Relaxed structures from a DFT study of these cases:
- a C vacancy near the interface of SiO2 on the polar faces of 4H-SiC
- a C vacancy with 4 N in place of 4 Si beside it near the interface of SiO2 on the polar faces of 4H-SiC

They can include metastable forms and reference structures, such as a clean host or a free molecule. Learned potentials proposed many of the starting structures, and made any amorphous part.

A periodic cell (C90H8N4O63Si116, charge +2), relaxed in r2SCAN:
281
Lattice="11.0972 0 0 -0.4268 11.089 0 -0.8096 0.6209 25.9901" pbc="T T T"
C 4.053 4.638 0.526
C 4.929 1.635 0.664
C 6.149 6.868 0.726
C 3.161 7.63 0.65
C 8.268 9.034 0.722
C 10.842 0.118 0.786
C 7.954 1.048 0.759
C 1.876 2.386 0.787
C 10.006 3.056 0.815
C 7.027 3.898 0.806
C 0.966 5.307 0.76
C 9.18 6.075 0.845
C 0.176 8.293 0.838
C 5.298 9.819 0.807
C 2.308 10.566 0.783
Si 3.62 2.901 1.238
Si 2.749 5.858 1.189
Si 5.729 5.137 1.308
Si 7.028 10.326 1.283
Si 1.448 0.664 1.396
Si 6.588 2.181 1.36
Si 0.597 3.584 1.407
Si 8.733 4.325 1.412
Si 7.845 7.328 1.371
Si 4.869 8.088 1.351
Si 1.889 8.823 1.364
Si 9.974 9.506 1.395
Si 4.026 11.047 1.373
Si 9.627 1.369 1.515
Si -0.23 6.59 1.467
C 3.613 2.902 3.183
C 5.722 5.119 3.225
C 2.749 5.848 3.167
C 7.027 10.317 3.215
C 1.458 0.671 3.289
C 6.586 2.159 3.26
C 0.613 3.612 3.303
C 8.729 4.363 3.298
C -0.225 6.574 3.332
C 7.867 7.324 3.269
C 4.871 8.077 3.251
C 1.898 8.809 3.267
C 9.992 9.527 3.291
C 4.026 11.041 3.265
C 9.593 1.392 3.362
Si 5.301 3.396 3.844
Si 2.338 4.128 3.837
Si 6.165 0.433 3.866
Si 3.174 1.183 3.859
Si 0.202 1.895 3.948
Si 8.29 2.638 3.906
Si 10.438 4.845 3.926
Si 7.43 5.599 3.88
Si 4.447 6.348 3.855
Si 1.495 7.077 3.884
Si 9.575 7.809 3.913
Si 6.584 8.581 3.859
Si 3.6 9.313 3.886
Si 0.612 10.03 3.906
Si 8.715 10.754 3.921
C 6.162 0.426 5.769
C 3.173 1.181 5.783
C 0.192 1.892 5.841
C 8.282 2.635 5.804
C 5.302 3.392 5.767
C 2.348 4.119 5.78
C 10.437 4.843 5.827
C 7.432 5.597 5.795
C 4.459 6.351 5.788
C 1.498 7.075 5.799
C 9.579 7.81 5.805
C 6.582 8.579 5.775
C 3.603 9.319 5.796
C 0.617 10.036 5.819
C 8.708 10.759 5.816
Si 1.48 0.671 6.441
Si 9.559 1.396 6.412
Si 6.561 2.141 6.366
Si 3.622 2.879 6.351
Si 0.644 3.619 6.413
Si 8.711 4.356 6.407
Si 5.726 5.109 6.401
Si 2.769 5.839 6.418
Si -0.22 6.583 6.401
Si 7.856 7.34 6.388
Si 4.88 8.091 6.41
Si 1.91 8.811 6.429
Si 9.999 9.537 6.424
Si 6.997 10.293 6.43
Si 4.035 11.05 6.39
C 9.524 1.408 8.296
C 6.344 2.099 8.28
N 3.74 2.766 8.273
C 0.709 3.606 8.304
C 8.7 4.324 8.32
C 5.712 5.075 8.346
C 2.784 5.778 8.329
C -0.215 6.585 8.281
C 7.84 7.345 8.269
C 4.869 8.126 8.319
C 1.938 8.83 8.332
C 9.998 9.552 8.313
C 4.069 11.266 8.311
C 1.506 0.69 8.369
C 6.978 10.318 8.357
C 4.907 1.65 8.534
Si 10.062 3.093 8.875
Si 6.951 3.778 8.888
Si 1.052 5.347 8.946
Si 9.141 6.129 8.851
Si 6.14 6.853 8.922
Si 0.197 8.326 8.93
Si 8.266 9.076 8.933
Si -0.679 11.284 8.934
Si 7.779 0.973 8.955
Si 2.003 2.391 8.995
Si 4.034 4.508 8.989
Si 3.194 7.556 8.957
Si 5.246 9.899 9
Si 2.418 10.582 8.998
C 10.067 3.105 10.729
C 9.121 6.137 10.695
N 7.009 3.662 10.784
C 1.029 5.359 10.845
C 6.125 6.75 10.801
C 3.175 7.531 10.85
C 0.162 8.319 10.813
C 8.207 9.113 10.821
C -0.619 11.312 10.811
C 7.751 1.125 10.907
C 2.087 2.529 10.932
C 3.934 4.395 10.928
C 5.109 9.861 10.947
C 2.524 10.498 10.928
Si 8.771 4.361 11.117
Si 1.593 0.706 11.429
Si 5.718 4.988 11.416
Si -0.278 6.581 11.426
Si 7.831 7.317 11.421
Si 9.988 9.578 11.421
Si 9.608 1.457 11.489
C 6.945 2.24 11.539
Si 0.619 3.648 11.491
Si 2.735 5.822 11.492
Si 4.86 8.035 11.511
Si 1.892 8.781 11.455
Si 6.903 10.374 11.483
N 3.377 3.096 11.604
N 3.933 10.663 11.597
C 8.703 4.357 12.824
C 6.596 2.196 13.013
C 3.984 10.909 13.141
C 1.444 0.68 13.242
C 3.503 2.959 13.178
C 5.805 5.075 13.233
C -0.316 6.543 13.317
C 7.869 7.283 13.303
C 1.848 8.78 13.31
C 9.991 9.577 13.277
C 6.999 10.294 13.338
C 9.567 1.469 13.439
C 0.528 3.639 13.412
C 2.756 5.86 13.377
C 4.902 8.035 13.429
Si 5.294 3.386 13.745
Si 6.119 0.452 13.774
Si 3.159 1.142 13.772
Si 7.607 5.453 13.808
Si 8.338 2.896 13.866
Si 10.164 4.809 13.865
Si 4.529 6.28 13.925
Si 1.39 7.071 13.932
Si 9.571 7.833 13.864
Si 0.606 10.048 13.885
Si 8.706 10.795 13.945
Si 0.227 1.888 14.006
Si 2.208 4.201 14.032
Si 6.635 8.539 13.994
Si 3.529 9.193 14.031
C 8.671 4.421 15.15
O 5.96 0.642 15.382
O 3.038 1.047 15.422
O 5.391 3.48 15.391
H 1.224 7.134 15.378
O 4.822 6.067 15.521
O 9.529 7.971 15.485
O 0.711 10.243 15.514
O 0.505 1.683 15.644
O 1.958 4.447 15.645
O 6.991 8.589 15.611
O 3.32 8.93 15.645
O 8.719 10.554 15.567
Si 1.639 0.571 16.169
H 8.64 4.442 16.235
Si 8.493 9.044 16.15
Si 5.172 4.745 16.413
Si 6.171 0.795 16.999
H 10.426 1.726 17.105
Si 2.411 5.078 17.088
O 2.499 6.69 17.051
Si 3.073 8.21 17.108
O 7.436 1.778 17.228
O 3.876 4.433 17.319
O 6.308 5.074 17.502
O 6.006 10.403 17.627
O 4.863 1.489 17.674
O 8.826 9.007 17.697
O 4.531 8.167 17.775
O 1.364 11.5 17.761
O 9.985 1.458 17.92
O 2.038 9.04 18.03
Si 8.586 2.126 18.332
O 1.523 4.568 18.331
O 8.751 3.75 18.443
Si 5.61 9.093 18.526
O 8.982 6.48 18.623
Si 8.436 7.989 18.896
O 6.822 8.092 18.906
Si 1.508 10.306 18.9
Si 4.546 2.205 19.109
Si 5.9 4.996 19.122
O 2.984 2.581 19.278
O 5.475 3.471 19.396
Si 8.723 5.067 19.402
H 4.858 5.95 19.484
O 0.082 10.07 19.614
O 8.122 1.448 19.729
Si 1.881 3.686 19.666
O 4.985 9.611 19.905
O 7.23 5.239 20.006
O 2.566 10.6 20.108
O 4.983 1.154 20.239
O 0.516 2.985 20.183
O 9.087 8.568 20.24
O 9.788 4.858 20.591
Si 4.11 10.749 20.621
Si -0.99 9.704 20.779
O 2.423 4.637 20.89
Si 8.644 1.161 21.235
Si -0.54 3.597 21.268
O 9.232 10.98 21.257
O 9.494 2.47 21.697
O 1.053 6.7 21.767
O -0.215 9.039 22.043
O 7.339 0.923 22.189
Si 1.631 5.238 22.181
O 4.535 10.647 22.183
O 0.373 4.222 22.479
Si 0.198 7.658 22.753
Si 5.617 11.508 23.049
O 9.971 6.822 23.229
O 2.508 5.479 23.528
O 5.195 1.54 23.824
O 8.828 4.485 24.137
O 1.141 7.942 24.051
O 9.754 2.046 24.337
O 4.141 3.704 24.257
O 5.066 5.999 24.335
O 3.933 8.198 24.296
O 6.678 8.242 24.311
O 6.156 10.651 24.302
O 2.605 1.608 24.399
O 2.394 10.137 24.367
O 8.706 10.382 24.358
O -0.008 11.246 24.358
Si 9.596 5.901 24.495
Si 3.67 5.174 24.615
Si 4.077 2.2 24.755
Si 5.314 7.52 24.84
Si 2.436 8.576 24.779
Si 7.31 9.676 24.846
Si 1.491 11.334 24.923
Si 9.623 11.637 24.901
Si 8.79 3.137 25.065
O -0.092 5.674 25.321
O 7.434 2.155 25.354
O 8.564 6.79 25.392
H 0.977 3.02 25.682
H 6.25 4.511 25.7
H -0.653 8.86 25.732
H 4.457 10.448 25.703

A periodic cell (C90H8N4O63Si116, charge +2), relaxed in r2SCAN:
281
Lattice="11.0972 0 0 -0.4268 11.089 0 -0.8096 0.6209 25.9901" pbc="T T T"
C 4.059 4.644 0.497
C 4.931 1.641 0.63
C 3.168 7.637 0.624
C 7.958 1.048 0.729
C 1.878 2.39 0.749
C 0.966 5.31 0.727
C 6.156 6.877 0.694
C 8.275 9.037 0.698
C 2.313 10.571 0.75
C 10.841 0.12 0.756
C 10.007 3.058 0.785
C 7.032 3.902 0.769
C 9.181 6.078 0.816
C 0.18 8.3 0.809
C 5.304 9.824 0.774
Si 3.622 2.906 1.2
Si 2.751 5.864 1.153
Si 6.594 2.183 1.32
Si 5.736 5.145 1.271
Si 7.85 7.335 1.344
Si 4.875 8.097 1.319
Si 1.895 8.83 1.333
Si 7.033 10.329 1.255
Si 4.032 11.05 1.335
Si 1.447 0.668 1.358
Si 0.598 3.586 1.373
Si 8.736 4.327 1.38
Si -0.228 6.596 1.433
Si 9.977 9.51 1.371
Si 9.628 1.372 1.488
C 3.615 2.905 3.142
C 2.747 5.856 3.126
C 1.451 0.673 3.249
C 6.595 2.162 3.219
C 5.728 5.133 3.181
C 7.871 7.337 3.239
C 4.876 8.09 3.219
C 1.903 8.818 3.236
C 7.031 10.322 3.192
C 4.035 11.044 3.226
C 9.593 1.397 3.338
C 0.612 3.614 3.267
C 8.734 4.368 3.264
C -0.224 6.584 3.296
C 9.992 9.533 3.267
Si 6.171 0.441 3.832
Si 3.168 1.174 3.797
Si 5.314 3.405 3.783
Si 2.336 4.135 3.79
Si 7.441 5.612 3.839
Si 4.446 6.361 3.808
Si 1.494 7.086 3.848
Si 6.588 8.588 3.838
Si 0.199 1.9 3.921
Si 8.294 2.646 3.878
Si 10.443 4.856 3.89
Si 9.578 7.815 3.891
Si 3.604 9.321 3.854
Si 0.61 10.031 3.876
Si 8.717 10.761 3.903
C 6.166 0.443 5.749
C 3.16 1.159 5.702
C 5.314 3.406 5.689
C 2.347 4.124 5.731
C 7.449 5.616 5.739
C 4.454 6.374 5.725
C 0.183 1.896 5.819
C 8.287 2.65 5.787
C 10.444 4.859 5.78
C 1.496 7.09 5.759
C 9.581 7.817 5.786
C 6.584 8.591 5.761
C 3.606 9.331 5.782
C 0.612 10.03 5.784
C 8.708 10.767 5.805
Si 3.621 2.858 6.208
Si 6.567 2.171 6.32
Si 5.739 5.145 6.311
Si 4.031 11.066 6.328
Si 1.467 0.659 6.401
Si 9.552 1.403 6.413
Si 0.636 3.631 6.38
Si 8.726 4.381 6.38
Si 2.765 5.858 6.36
Si -0.214 6.59 6.384
Si 7.862 7.346 6.373
Si 4.882 8.099 6.392
Si 1.907 8.817 6.412
Si 10 9.539 6.413
Si 7 10.302 6.419
N 3.811 2.691 8.033
C 5.704 5.139 8.197
C 4.505 0.237 8.31
C 1.478 0.66 8.302
C 9.496 1.416 8.316
C 6.335 2.148 8.303
C 0.677 3.626 8.254
C 8.707 4.356 8.268
C 2.788 5.786 8.262
C -0.193 6.593 8.269
C 7.845 7.351 8.26
C 4.867 8.15 8.311
C 1.95 8.838 8.32
C 9.995 9.55 8.307
C 4.874 1.706 8.371
C 6.977 10.329 8.365
Si 4.05 4.435 8.658
Si 10.037 3.12 8.879
Si 6.932 3.925 8.873
Si 1.081 5.338 8.933
Si 9.164 6.138 8.85
Si 6.137 6.871 8.913
Si 0.209 8.33 8.927
Si 8.273 9.07 8.932
Si -0.694 11.276 8.947
Si 7.744 0.985 8.953
Si 1.845 2.349 8.998
Si 3.202 7.547 8.952
Si 5.252 9.913 8.998
Si 2.395 10.604 8.982
N 4.068 3.838 10.216
N 7.054 4.119 10.597
C 10.027 3.128 10.732
C 9.184 6.163 10.703
C 1.807 2.354 10.757
C 1.079 5.34 10.843
C 6.159 6.861 10.817
C 0.195 8.325 10.813
C 8.234 9.09 10.827
C -0.657 11.259 10.831
C 3.188 7.538 10.861
C 2.541 10.506 10.929
C 7.742 1.04 11
C 5.105 9.874 10.969
Si 8.73 4.401 11.106
C 4.148 4.704 11.147
Si 1.585 0.716 11.443
Si -0.228 6.577 11.423
Si 7.885 7.32 11.43
Si 9.997 9.555 11.434
Si 9.695 1.475 11.534
Si 0.684 3.593 11.464
Si 5.926 5.122 11.51
Si 4.869 8.047 11.527
Si 1.914 8.791 11.465
Si 6.913 10.241 11.534
Si 2.722 5.868 11.601
N 3.957 10.699 11.62
C 7.051 1.74 11.945
C 8.744 4.343 12.836
C 6.647 2.081 13.168
C 3.995 10.896 13.176
C 1.498 0.665 13.275
C 5.922 5.064 13.344
C -0.262 6.535 13.324
C 7.925 7.264 13.321
C 1.869 8.77 13.326
C 10.016 9.556 13.288
C 0.608 3.611 13.408
C 7.025 10.241 13.38
C 9.629 1.448 13.482
C 2.79 5.865 13.473
C 4.933 8.021 13.451
C 3.617 2.923 13.749
Si 10.267 4.789 13.839
Si 3.203 1.153 13.914
Si 8.507 2.92 13.936
Si 7.698 5.44 13.883
Si 9.617 7.814 13.884
Si 0.625 10.04 13.906
Si 5.667 11.381 13.9
Si 0.311 1.875 14.035
Si 5.319 3.411 13.978
Si 4.579 6.266 13.988
Si 1.423 7.068 13.997
Si 6.674 8.48 14.029
Si 8.749 10.762 13.98
Si 2.293 4.151 14.123
Si 3.539 9.164 14.059
C 8.819 4.41 15.184
H 1.199 7.192 15.433
O 5.958 0.517 15.482
O 3.06 0.741 15.524
O 9.556 7.941 15.508
O 0.609 10.171 15.547
O 5.78 3.586 15.57
O 4.862 6.09 15.589
O 7.013 8.54 15.646
O 8.727 10.515 15.599
O 0.574 1.658 15.675
O 1.84 4.511 15.693
O 3.335 8.883 15.667
Si 1.614 0.462 16.222
Si 8.514 9 16.183
H 8.838 4.424 16.27
Si 5.252 4.804 16.524
Si 6.201 0.747 17.087
Si 2.416 5.06 17.108
O 2.529 6.672 17.111
Si 3.104 8.184 17.143
O 7.478 1.722 17.24
H 10.507 1.813 17.177
O 3.884 4.382 17.271
O 4.899 1.469 17.727
O 6.268 5.237 17.689
O 8.815 8.959 17.736
O 6.05 10.374 17.738
O 4.57 8.142 17.793
O 1.301 11.452 17.821
O 10.028 1.502 17.954
O 2.089 9.031 18.073
Si 8.602 2.115 18.353
O 1.558 4.553 18.376
O 8.698 3.741 18.48
Si 5.613 9.056 18.6
O 8.956 6.446 18.669
Si 8.429 7.956 18.949
Si 1.506 10.271 18.947
O 6.818 8.066 19.008
Si 4.568 2.189 19.153
O 3.006 2.554 19.309
Si 5.89 5.015 19.289
O 5.488 3.463 19.438
Si 8.708 5.042 19.46
O 0.079 9.999 19.639
O 8.135 1.413 19.736
Si 1.906 3.66 19.696
H 4.83 5.911 19.743
O 4.929 9.561 19.954
O 7.248 5.211 20.144
O 0.546 2.95 20.215
O 2.541 10.601 20.167
O 4.995 1.125 20.278
O 9.09 8.529 20.291
O 9.821 4.829 20.601
Si 4.091 10.729 20.663
Si -0.99 9.673 20.809
O 2.446 4.61 20.922
Si 8.655 1.138 21.242
Si -0.517 3.569 21.285
O 9.24 10.958 21.274
O 9.504 2.448 21.7
O 1.052 6.684 21.759
O -0.205 9.036 22.078
O 7.347 0.907 22.191
Si 1.635 5.228 22.189
O 4.532 10.629 22.219
O 0.384 4.205 22.499
Si 0.202 7.639 22.752
Si 5.623 11.508 23.052
O 9.965 6.81 23.204
O 2.506 5.498 23.53
O 5.21 1.56 23.804
O 8.816 4.48 24.108
O 1.144 7.916 24.052
O 4.136 3.711 24.225
O 9.761 2.049 24.313
O 5.076 6.004 24.309
O 3.937 8.2 24.267
O 6.682 8.253 24.275
O 2.385 10.129 24.331
O 8.71 10.382 24.329
O 6.16 10.665 24.315
O -0.006 11.252 24.329
O 2.614 1.603 24.362
Si 9.585 5.893 24.468
Si 3.68 5.182 24.596
Si 4.079 2.208 24.724
Si 5.321 7.527 24.807
Si 2.439 8.572 24.754
Si 7.317 9.678 24.826
Si 1.494 11.334 24.888
Si 9.625 11.639 24.873
Si 8.791 3.135 25.037
O 7.441 2.148 25.324
O -0.103 5.664 25.293
O 8.555 6.789 25.362
H 0.976 3.024 25.643
H 6.258 4.516 25.664
H -0.65 8.873 25.703
H 4.469 10.451 25.67

A periodic cell (C90H8N4O63Si116, charge +2), relaxed in r2SCAN:
281
Lattice="11.0972 0 0 -0.4268 11.089 0 -0.8096 0.6209 25.9901" pbc="T T T"
C 4.056 4.636 0.522
C 3.166 7.63 0.643
C 4.932 1.633 0.661
C 6.153 6.865 0.724
C 8.274 9.03 0.716
C 10.848 0.117 0.782
C 7.958 1.046 0.755
C 1.88 2.386 0.784
C 10.008 3.055 0.807
C 7.029 3.896 0.802
C 0.97 5.306 0.752
C 9.184 6.073 0.838
C 0.181 8.292 0.831
C 5.301 9.817 0.804
C 2.313 10.565 0.778
Si 3.624 2.9 1.24
Si 2.753 5.859 1.183
Si 5.731 5.133 1.308
Si 4.872 8.086 1.347
Si 7.033 10.323 1.276
Si 1.455 0.664 1.395
Si 6.591 2.18 1.358
Si 0.599 3.583 1.4
Si 8.735 4.323 1.405
Si 7.849 7.325 1.366
Si 1.894 8.823 1.358
Si 9.98 9.504 1.39
Si 4.029 11.046 1.372
Si 9.632 1.368 1.509
Si -0.226 6.588 1.46
C 3.613 2.904 3.184
C 5.723 5.114 3.226
C 2.75 5.851 3.156
C 4.875 8.074 3.247
C 7.035 10.311 3.206
C 1.467 0.673 3.288
C 6.589 2.157 3.258
C 0.611 3.613 3.292
C 8.73 4.361 3.291
C -0.222 6.573 3.324
C 7.871 7.32 3.263
C 1.903 8.811 3.261
C 9.999 9.525 3.286
C 4.03 11.041 3.263
C 9.6 1.39 3.357
Si 2.333 4.135 3.833
Si 6.174 0.427 3.852
Si 3.182 1.19 3.87
Si 0.209 1.897 3.943
Si 8.295 2.635 3.9
Si 5.298 3.39 3.856
Si 10.437 4.846 3.918
Si 7.431 5.594 3.876
Si 4.448 6.343 3.852
Si 1.497 7.08 3.877
Si 9.579 7.808 3.906
Si 6.589 8.575 3.852
Si 3.605 9.312 3.881
Si 0.619 10.033 3.902
Si 8.723 10.752 3.913
C 6.183 0.408 5.748
C 3.189 1.192 5.799
C 0.203 1.895 5.837
C 8.289 2.628 5.798
C 5.295 3.376 5.785
C 2.333 4.138 5.75
C 10.427 4.848 5.818
C 7.43 5.59 5.791
C 4.46 6.344 5.786
C 1.496 7.087 5.791
C 9.58 7.811 5.798
C 6.589 8.57 5.77
C 3.613 9.317 5.792
C 0.626 10.041 5.814
C 8.72 10.754 5.81
Si 6.571 2.116 6.347
Si 1.498 0.675 6.441
Si 9.575 1.391 6.4
Si 3.587 2.915 6.411
Si 0.637 3.632 6.406
Si 8.707 4.351 6.403
Si 5.725 5.092 6.401
Si 2.759 5.849 6.413
Si -0.22 6.585 6.392
Si 7.86 7.329 6.38
Si 4.887 8.081 6.401
Si 1.917 8.819 6.425
Si 10.013 9.535 6.417
Si 7.015 10.278 6.419
Si 4.061 11.048 6.372
N 3.489 3.005 8.206
C 9.569 1.392 8.287
C 6.43 1.999 8.266
C 0.65 3.629 8.299
C 8.678 4.306 8.324
C 5.7 5.033 8.346
C 2.762 5.839 8.327
C -0.221 6.592 8.274
C 7.845 7.324 8.264
C 4.886 8.09 8.315
C 1.954 8.854 8.333
C 10.019 9.548 8.309
C 4.168 11.204 8.295
C 1.55 0.704 8.367
C 7.015 10.281 8.358
C 5.29 1.288 8.84
Si 9.142 6.113 8.841
Si 10.053 3.095 8.866
Si 6.941 3.73 8.892
Si 3.971 4.522 8.95
Si 1.042 5.359 8.932
Si 6.148 6.81 8.914
Si 0.213 8.327 8.923
Si 8.297 9.045 8.926
Si -0.632 11.276 8.926
Si 7.874 0.916 8.963
Si 1.989 2.453 8.955
Si 3.19 7.568 8.95
Si 5.302 9.817 9.013
Si 2.462 10.591 9.008
C 10.075 3.091 10.724
C 9.127 6.121 10.688
N 6.996 3.6 10.787
C 1.031 5.358 10.839
C 6.133 6.727 10.796
C 3.185 7.531 10.848
C 0.175 8.311 10.809
C 8.225 9.092 10.818
C -0.603 11.3 10.808
C 7.789 1.102 10.907
C 2.082 2.532 10.914
C 3.922 4.398 10.914
C 2.547 10.495 10.93
C 5.13 9.841 10.954
Si 8.789 4.347 11.104
Si 1.611 0.713 11.418
Si 5.699 4.972 11.403
Si -0.27 6.574 11.42
Si 7.839 7.297 11.416
Si 10.003 9.565 11.417
Si 9.64 1.446 11.497
C 6.973 2.224 11.519
Si 0.627 3.645 11.48
Si 2.737 5.821 11.485
Si 4.871 8.015 11.513
Si 1.904 8.777 11.451
Si 6.925 10.349 11.484
N 3.362 3.109 11.595
N 3.949 10.615 11.611
C 8.707 4.344 12.81
C 6.599 2.17 12.98
C 3.999 10.891 13.14
C 1.456 0.673 13.234
C 3.509 2.952 13.158
C 5.809 5.06 13.22
C -0.311 6.533 13.314
C 7.877 7.266 13.3
C 1.858 8.771 13.307
C 10.002 9.566 13.275
C 7.014 10.275 13.338
C 9.581 1.457 13.446
C 0.534 3.631 13.406
C 2.76 5.854 13.373
C 4.913 8.019 13.43
Si 5.298 3.374 13.727
Si 6.132 0.428 13.769
Si 3.171 1.131 13.762
Si 7.606 5.438 13.796
Si 8.357 2.884 13.851
Si 10.17 4.798 13.854
Si 4.533 6.265 13.92
Si 1.396 7.064 13.931
Si 9.578 7.821 13.861
Si 0.618 10.041 13.879
Si 8.719 10.78 13.946
Si 0.245 1.881 14.007
Si 2.214 4.195 14.026
Si 6.645 8.521 13.994
Si 3.538 9.177 14.031
C 8.662 4.396 15.136
O 5.982 0.634 15.374
O 3.056 1.037 15.412
O 5.403 3.456 15.373
H 1.227 7.129 15.376
O 4.833 6.043 15.513
O 9.537 7.957 15.481
O 0.724 10.237 15.509
O 0.526 1.679 15.643
O 1.96 4.437 15.639
O 7.002 8.575 15.611
O 3.328 8.914 15.645
O 8.73 10.54 15.567
Si 8.503 9.03 16.15
Si 1.658 0.562 16.165
H 8.628 4.405 16.222
Si 5.181 4.718 16.402
Si 6.184 0.783 16.995
O 2.514 6.672 17.047
H 10.447 1.73 17.11
Si 2.421 5.061 17.083
Si 3.082 8.194 17.108
O 7.449 1.766 17.222
O 3.884 4.406 17.304
O 6.318 5.046 17.489
O 6.016 10.39 17.621
O 4.874 1.478 17.665
O 8.839 8.995 17.696
O 4.542 8.155 17.772
O 1.384 11.487 17.756
O 9.997 1.446 17.915
O 2.044 9.023 18.027
Si 8.598 2.114 18.328
O 1.534 4.554 18.327
O 8.764 3.739 18.434
Si 5.621 9.081 18.524
O 8.993 6.468 18.616
Si 8.448 7.976 18.894
O 6.833 8.08 18.9
Si 1.518 10.293 18.897
Si 4.555 2.191 19.103
Si 5.91 4.978 19.111
O 2.993 2.568 19.274
O 5.484 3.455 19.391
Si 8.734 5.054 19.395
H 4.866 5.933 19.465
O 0.09 10.062 19.607
O 8.13 1.438 19.724
Si 1.891 3.673 19.664
O 4.997 9.598 19.902
O 7.24 5.226 19.994
O 2.577 10.583 20.104
O 4.993 1.137 20.23
O 0.525 2.973 20.179
O 9.099 8.555 20.237
O 9.797 4.846 20.584
Si 4.12 10.735 20.619
Si -0.981 9.695 20.775
O 2.431 4.627 20.886
Si 8.65 1.151 21.231
Si -0.53 3.585 21.264
O 9.238 10.969 21.25
O 9.502 2.459 21.691
O 1.06 6.689 21.762
O -0.203 9.032 22.037
O 7.344 0.917 22.183
Si 1.639 5.229 22.178
O 4.544 10.638 22.18
O 0.381 4.211 22.474
Si 0.206 7.65 22.749
Si 5.622 11.503 23.047
O 9.977 6.817 23.221
O 2.514 5.471 23.524
O 5.197 1.535 23.818
O 1.151 7.935 24.044
O 8.832 4.482 24.129
O 9.754 2.042 24.332
O 4.152 3.701 24.254
O 5.069 5.999 24.33
O 3.94 8.2 24.291
O 6.682 8.24 24.307
O 6.164 10.649 24.3
O 2.61 1.607 24.394
O 2.396 10.136 24.359
O 8.712 10.379 24.353
O -0.003 11.248 24.352
Si 9.6 5.898 24.488
Si 3.676 5.17 24.614
Si 4.083 2.198 24.753
Si 5.318 7.518 24.837
Si 2.441 8.576 24.774
Si 7.317 9.672 24.843
Si 1.496 11.334 24.918
Si 9.628 11.636 24.898
Si 8.791 3.135 25.059
O 7.434 2.155 25.349
O -0.088 5.672 25.312
O 8.568 6.787 25.384
H 0.985 3.018 25.678
H 6.249 4.509 25.696
H -0.648 8.859 25.725
H 4.458 10.447 25.7
